Relaxed structures from a DFT study of SiBrI2 adsorbed on Si-terminated C54-TiSi2(111)

They can include metastable forms and reference structures, such as a clean host or a free molecule. Learned potentials proposed many of the starting structures, and made any amorphous part.

A slab (BrI2Si49Ti24), relaxed in rev-vdW-DF2 with the first 30 atoms held:
76
Lattice="11.8869 0 0 -3.2621 11.4608 0 0 0 22.5" pbc="T T F"
Si 0.07 2.651 6
Si 6.014 2.651 6
Si 2.945 6.471 6
Si 8.889 6.471 6
Si -0.123 10.292 6
Si 5.82 10.292 6
Si 3.042 1.896 6.934
Si 8.986 1.896 6.934
Si -0.026 5.716 6.934
Si 5.917 5.716 6.934
Si 2.849 9.536 6.934
Si 8.792 9.536 6.934
Ti 5.072 0.384 7.256
Ti 11.016 0.384 7.256
Ti 2.004 4.204 7.256
Ti 7.947 4.204 7.256
Ti -1.065 8.024 7.256
Ti 4.879 8.024 7.256
Ti -0.968 3.448 8.19
Ti 4.975 3.448 8.19
Ti 1.907 7.269 8.19
Ti 7.85 7.269 8.19
Ti -1.162 11.089 8.19
Ti 4.782 11.089 8.19
Si 1.062 1.936 8.512
Si 7.005 1.936 8.512
Si 3.937 5.757 8.512
Si 9.88 5.757 8.512
Si 0.868 9.577 8.512
Si 6.812 9.577 8.512
Si 6.859 5.044 9.438
Si 3.99 1.204 9.457
Si 9.942 1.21 9.459
Si 0.932 5.032 9.457
Si -2.144 8.851 9.457
Si 3.8 8.852 9.459
Si 2.926 3.454 9.734
Si 8.862 3.451 9.735
Si -0.149 7.271 9.732
Si 5.797 7.283 9.732
Si 2.722 11.091 9.73
Si 8.675 11.096 9.739
Si -0.038 2.704 10.532
Si 5.897 2.716 10.529
Si 2.823 6.525 10.542
Si 8.753 6.523 10.548
Si -0.253 10.336 10.543
Si 5.704 10.333 10.542
Ti 1.995 1.187 11.144
Ti 7.93 1.169 11.104
Ti -1.074 5.004 11.125
Ti 4.866 5.012 11.13
Ti 1.797 8.826 11.126
Ti 7.74 8.825 11.124
Ti 4.925 0.439 11.903
Ti 10.878 0.448 11.903
Ti 1.864 4.271 11.893
Ti 7.81 4.255 11.937
Ti -1.216 8.08 11.895
Ti 4.743 8.082 11.902
Si 6.732 6.58 12.249
Si 9.73 2.729 12.262
Si 3.827 2.76 12.258
Si 0.746 6.571 12.264
Si -2.325 10.384 12.268
Si 3.621 10.384 12.252
Si 0.169 2.639 12.896
Si 6.151 2.558 12.875
Si 9.098 6.347 12.948
Si 3.089 6.415 12.903
Si 0.008 10.24 12.905
Si 5.946 10.272 12.906
Si 7.986 3.941 14.48
Br 8.245 1.909 15.526
I 9.954 5.276 15.626
I 6.045 4.979 15.767

A slab (BrI2Si49Ti24), relaxed in rev-vdW-DF2 with the first 30 atoms held:
76
Lattice="11.8869 0 0 -3.2621 11.4608 0 0 0 22.5" pbc="T T F"
Si 0.07 2.651 6
Si 6.014 2.651 6
Si 2.945 6.471 6
Si 8.889 6.471 6
Si -0.123 10.292 6
Si 5.82 10.292 6
Si 3.042 1.896 6.934
Si 8.986 1.896 6.934
Si -0.026 5.716 6.934
Si 5.917 5.716 6.934
Si 2.849 9.536 6.934
Si 8.792 9.536 6.934
Ti 5.072 0.384 7.256
Ti 11.016 0.384 7.256
Ti 2.004 4.204 7.256
Ti 7.947 4.204 7.256
Ti -1.065 8.024 7.256
Ti 4.879 8.024 7.256
Ti -0.968 3.448 8.19
Ti 4.975 3.448 8.19
Ti 1.907 7.269 8.19
Ti 7.85 7.269 8.19
Ti -1.162 11.089 8.19
Ti 4.782 11.089 8.19
Si 1.062 1.936 8.512
Si 7.005 1.936 8.512
Si 3.937 5.757 8.512
Si 9.88 5.757 8.512
Si 0.868 9.577 8.512
Si 6.812 9.577 8.512
Si 3.983 1.224 9.438
Si 9.944 1.21 9.457
Si 0.925 5.031 9.458
Si 6.869 5.03 9.457
Si -2.147 8.844 9.456
Si 3.806 8.851 9.458
Si 8.863 3.45 9.733
Si 2.922 3.464 9.731
Si -0.153 7.271 9.729
Si 5.801 7.276 9.739
Si 2.725 11.091 9.735
Si 8.677 11.094 9.733
Si -0.053 2.705 10.54
Si 5.879 2.701 10.548
Si 2.83 6.512 10.541
Si 8.758 6.516 10.543
Si 5.713 10.343 10.532
Si -0.241 10.362 10.539
Ti 1.988 1.196 11.124
Ti 7.939 1.182 11.125
Ti -1.078 5.005 11.126
Ti 4.866 5.005 11.124
Ti 1.794 8.811 11.102
Ti 7.748 8.829 11.146
Ti 4.929 0.434 11.934
Ti 10.884 0.447 11.895
Ti 1.868 4.263 11.902
Ti 7.796 4.258 11.897
Ti -1.212 8.074 11.902
Ti 4.741 8.088 11.903
Si 3.853 2.761 12.241
Si 0.749 6.562 12.245
Si 9.757 2.746 12.264
Si 6.688 6.563 12.268
Si -2.287 10.401 12.255
Si 3.59 10.369 12.267
Si 6.221 2.525 12.944
Si 0.213 2.598 12.901
Si 9.021 6.416 12.906
Si 3.072 6.453 12.906
Si 0.048 10.161 12.893
Si 5.917 10.284 12.895
Si 5.084 0.172 14.483
Br 3.371 1.205 15.627
I 7.097 1.406 15.641
I 1.943 9.37 15.648

A slab (BrI2Si49Ti24), relaxed in rev-vdW-DF2 with the first 30 atoms held:
76
Lattice="11.8869 0 0 -3.2621 11.4608 0 0 0 22.5" pbc="T T F"
Si 0.07 2.651 6
Si 6.014 2.651 6
Si 2.945 6.471 6
Si 8.889 6.471 6
Si -0.123 10.292 6
Si 5.82 10.292 6
Si 3.042 1.896 6.934
Si 8.986 1.896 6.934
Si -0.026 5.716 6.934
Si 5.917 5.716 6.934
Si 2.849 9.536 6.934
Si 8.792 9.536 6.934
Ti 5.072 0.384 7.256
Ti 11.016 0.384 7.256
Ti 2.004 4.204 7.256
Ti 7.947 4.204 7.256
Ti -1.065 8.024 7.256
Ti 4.879 8.024 7.256
Ti -0.968 3.448 8.19
Ti 4.975 3.448 8.19
Ti 1.907 7.269 8.19
Ti 7.85 7.269 8.19
Ti -1.162 11.089 8.19
Ti 4.782 11.089 8.19
Si 1.062 1.936 8.512
Si 7.005 1.936 8.512
Si 3.937 5.757 8.512
Si 9.88 5.757 8.512
Si 0.868 9.577 8.512
Si 6.812 9.577 8.512
Si 0.913 5.044 9.44
Si 4 1.21 9.458
Si 9.934 1.204 9.455
Si 6.874 5.031 9.457
Si 3.802 8.849 9.46
Si -2.145 8.852 9.456
Si 2.916 3.451 9.736
Si 8.869 3.454 9.731
Si -0.146 7.284 9.736
Si 5.797 7.271 9.735
Si 2.732 11.094 9.741
Si 8.665 11.092 9.728
Si -0.052 2.722 10.549
Si 5.908 2.7 10.53
Si 2.819 6.511 10.532
Si 8.763 6.527 10.54
Si -0.239 10.33 10.542
Si 5.691 10.337 10.543
Ti 1.987 1.172 11.1
Ti 7.944 1.189 11.146
Ti -1.086 5.015 11.113
Ti 4.876 4.999 11.125
Ti 1.798 8.818 11.137
Ti 7.738 8.827 11.125
Ti 4.934 0.448 11.903
Ti 10.867 0.438 11.898
Ti 1.856 4.253 11.941
Ti 7.819 4.265 11.896
Ti -1.217 8.094 11.899
Ti 4.738 8.084 11.898
Si -2.325 10.391 12.245
Si 3.784 2.73 12.264
Si 9.813 2.763 12.255
Si 0.729 6.575 12.254
Si 6.688 6.564 12.271
Si 3.619 10.386 12.267
Si 0.267 2.511 12.924
Si 6.111 2.643 12.893
Si 3.088 6.412 12.891
Si 9.032 6.414 12.901
Si 5.953 10.243 12.906
Si -0.002 10.28 12.908
Si 2.147 4.013 14.489
I 1.812 1.707 15.598
Br 4.078 4.711 15.572
I 0.385 5.395 15.726

A slab (BrI2Si49Ti24), relaxed in rev-vdW-DF2 with the first 30 atoms held:
76
Lattice="11.8869 0 0 -3.2621 11.4608 0 0 0 22.5" pbc="T T F"
Si 0.07 2.651 6
Si 6.014 2.651 6
Si 2.945 6.471 6
Si 8.889 6.471 6
Si -0.123 10.292 6
Si 5.82 10.292 6
Si 3.042 1.896 6.934
Si 8.986 1.896 6.934
Si -0.026 5.716 6.934
Si 5.917 5.716 6.934
Si 2.849 9.536 6.934
Si 8.792 9.536 6.934
Ti 5.072 0.384 7.256
Ti 11.016 0.384 7.256
Ti 2.004 4.204 7.256
Ti 7.947 4.204 7.256
Ti -1.065 8.024 7.256
Ti 4.879 8.024 7.256
Ti -0.968 3.448 8.19
Ti 4.975 3.448 8.19
Ti 1.907 7.269 8.19
Ti 7.85 7.269 8.19
Ti -1.162 11.089 8.19
Ti 4.782 11.089 8.19
Si 1.062 1.936 8.512
Si 7.005 1.936 8.512
Si 3.937 5.757 8.512
Si 9.88 5.757 8.512
Si 0.868 9.577 8.512
Si 6.812 9.577 8.512
Si 9.927 1.224 9.438
Si 4 1.211 9.457
Si 0.924 5.03 9.457
Si 6.869 5.032 9.459
Si 3.796 8.844 9.457
Si -2.138 8.85 9.459
Si 2.92 3.45 9.732
Si 8.866 3.463 9.732
Si -0.144 7.276 9.739
Si 5.79 7.271 9.73
Si 2.733 11.095 9.734
Si 8.668 11.092 9.735
Si -0.066 2.702 10.548
Si 5.892 2.705 10.541
Si 2.815 6.516 10.543
Si 8.773 6.512 10.542
Si -0.232 10.344 10.532
Si 5.703 10.357 10.529
Ti 1.994 1.183 11.125
Ti 7.934 1.191 11.129
Ti -1.078 5.005 11.125
Ti 4.866 5.005 11.126
Ti 1.801 8.827 11.144
Ti 7.737 8.809 11.104
Ti 10.877 0.434 11.937
Ti 4.933 0.45 11.893
Ti 1.852 4.26 11.895
Ti 7.811 4.262 11.902
Ti -1.203 8.088 11.903
Ti 4.731 8.079 11.903
Si 9.799 2.759 12.249
Si 3.813 2.75 12.265
Si 0.743 6.564 12.268
Si 6.689 6.563 12.252
Si -2.351 10.37 12.263
Si 3.633 10.4 12.258
Si 0.278 2.527 12.948
Si 6.156 2.595 12.903
Si 3.077 6.418 12.905
Si 9.014 6.451 12.905
Si 5.959 10.196 12.875
Si -0.025 10.279 12.895
Si 11.051 0.123 14.482
Br 8.042 9.551 15.525
I 1.133 1.453 15.626
I 9.107 1.157 15.766

A slab (BrI2Si49Ti24), relaxed in rev-vdW-DF2 with the first 30 atoms held:
76
Lattice="11.8869 0 0 -3.2621 11.4608 0 0 0 22.5" pbc="T T F"
Si 0.07 2.651 6
Si 6.014 2.651 6
Si 2.945 6.471 6
Si 8.889 6.471 6
Si -0.123 10.292 6
Si 5.82 10.292 6
Si 3.042 1.896 6.934
Si 8.986 1.896 6.934
Si -0.026 5.716 6.934
Si 5.917 5.716 6.934
Si 2.849 9.536 6.934
Si 8.792 9.536 6.934
Ti 5.072 0.384 7.256
Ti 11.016 0.384 7.256
Ti 2.004 4.204 7.256
Ti 7.947 4.204 7.256
Ti -1.065 8.024 7.256
Ti 4.879 8.024 7.256
Ti -0.968 3.448 8.19
Ti 4.975 3.448 8.19
Ti 1.907 7.269 8.19
Ti 7.85 7.269 8.19
Ti -1.162 11.089 8.19
Ti 4.782 11.089 8.19
Si 1.062 1.936 8.512
Si 7.005 1.936 8.512
Si 3.937 5.757 8.512
Si 9.88 5.757 8.512
Si 0.868 9.577 8.512
Si 6.812 9.577 8.512
Si 3.79 8.864 9.437
Si 3.994 1.211 9.458
Si 9.938 1.21 9.457
Si 0.922 5.024 9.456
Si 6.875 5.03 9.458
Si -2.136 8.851 9.457
Si 2.916 3.451 9.729
Si 8.869 3.455 9.739
Si -0.142 7.274 9.733
Si 5.794 7.271 9.735
Si 2.728 11.104 9.73
Si 8.669 11.09 9.732
Si -0.06 2.696 10.543
Si 5.898 2.691 10.541
Si 2.828 6.542 10.539
Si 8.781 6.523 10.532
Si -0.246 10.346 10.54
Si 5.685 10.341 10.549
Ti 1.991 1.185 11.126
Ti 7.935 1.185 11.124
Ti -1.071 5.008 11.146
Ti 4.863 4.99 11.102
Ti 1.795 8.837 11.125
Ti 7.745 8.822 11.125
Ti 4.937 0.442 11.902
Ti 10.864 0.437 11.897
Ti 1.857 4.254 11.902
Ti 7.81 4.268 11.902
Ti -1.197 8.088 11.894
Ti 4.736 8.074 11.934
Si 3.818 2.742 12.245
Si 3.663 10.402 12.241
Si 9.756 2.743 12.267
Si 6.659 6.548 12.267
Si 0.78 6.581 12.256
Si -2.323 10.387 12.264
Si 0.202 2.596 12.906
Si 6.141 2.633 12.906
Si 3.115 6.342 12.892
Si 8.985 6.464 12.895
Si 0.019 10.239 12.901
Si 6.029 10.162 12.947
Si 4.885 7.807 14.482
Br 3.167 8.831 15.626
I 6.89 9.06 15.637
I 5.026 5.551 15.651
